Relaxed structures: Fm-3m NdTe(100) on P63/mmc Sm(0001)

3 cells of NdTe(100) on 5 of Sm(0001), with [001] along [1-100]; the film is strained by −0.8% and −4.5% in the plane and +0.6% along its normal. The learned potential PET-MAD placed the film on the substrate, for up to three pairs of terminations. DFT then relaxed up to 6 Å on each side of the interface, with the rest of the substrate held and the rest of the film rigid, and the same atoms of each slab alone.

The interface (12 Nd, 20 Sm and 12 Te atoms), relaxed in r2SCAN+rVV10:
44
Lattice="0 6.2897 0 -9.0784 -3.1448 0 0 0 35.84" pbc="T T F"
Sm -9.077 -1.056 7.133
Sm -5.445 -1.056 7.133
Sm -7.261 2.089 7.133
Sm -3.63 2.089 7.133
Sm -1.814 5.234 7.133
Sm -7.257 0.001 9.918
Sm -3.626 0.001 9.918
Sm -9.073 3.146 9.918
Sm -5.442 3.146 9.918
Sm -1.81 3.146 9.918
Sm -9.045 1.085 12.827
Sm -1.823 1.084 12.831
Sm -7.294 -2.059 12.884
Sm -5.438 1.062 12.866
Sm -3.56 4.218 12.889
Sm -5.424 3.192 15.629
Sm -1.629 3.061 15.739
Sm -0.155 6.206 15.713
Sm -7.189 0.04 15.79
Sm -3.702 0.041 15.788
Te -5.468 1.435 18.248
Te -8.526 -1.511 18.305
Te -2.419 4.767 18.317
Nd -5.476 -1.654 19.079
Nd -8.462 1.594 19.09
Nd -2.475 1.591 19.087
Nd -5.474 1.551 21.516
Nd -8.492 -1.567 21.559
Nd -2.452 4.718 21.566
Te -5.474 -1.59 22.222
Te -8.498 1.574 22.225
Te -2.447 1.57 22.225
Te -8.496 -1.579 25.144
Te -5.47 1.566 25.144
Te -2.444 4.711 25.144
Nd -5.472 -1.579 25.401
Nd -8.498 1.566 25.401
Nd -2.446 1.566 25.401
Nd -8.503 -1.571 28.25
Nd -5.477 1.574 28.25
Nd -2.451 4.718 28.25
Te -5.477 -1.573 28.822
Te -8.503 1.572 28.822
Te -2.451 1.572 28.822

The strained slab of Fm-3m NdTe(100) alone (12 Nd and 12 Te atoms), relaxed in r2SCAN+rVV10:
24
Lattice="0 6.2897 0 -9.0784 -3.1448 0 0 0 24" pbc="T T F"
Te -8.498 -1.576 6.741
Te -5.472 1.568 6.739
Te -2.446 4.713 6.739
Nd -5.472 -1.577 7.477
Nd -8.498 1.569 7.477
Nd -2.446 1.568 7.477
Nd -8.499 -1.578 9.97
Nd -5.472 1.568 9.968
Nd -2.447 4.713 9.968
Te -5.472 -1.577 10.595
Te -8.499 1.567 10.595
Te -2.446 1.568 10.595
Te -8.497 -1.579 13.521
Te -5.471 1.565 13.521
Te -2.445 4.71 13.521
Nd -5.473 -1.579 13.778
Nd -8.499 1.566 13.778
Nd -2.446 1.566 13.778
Nd -8.504 -1.572 16.626
Nd -5.478 1.573 16.626
Nd -2.452 4.718 16.626
Te -5.478 -1.573 17.198
Te -8.504 1.572 17.198
Te -2.452 1.572 17.198
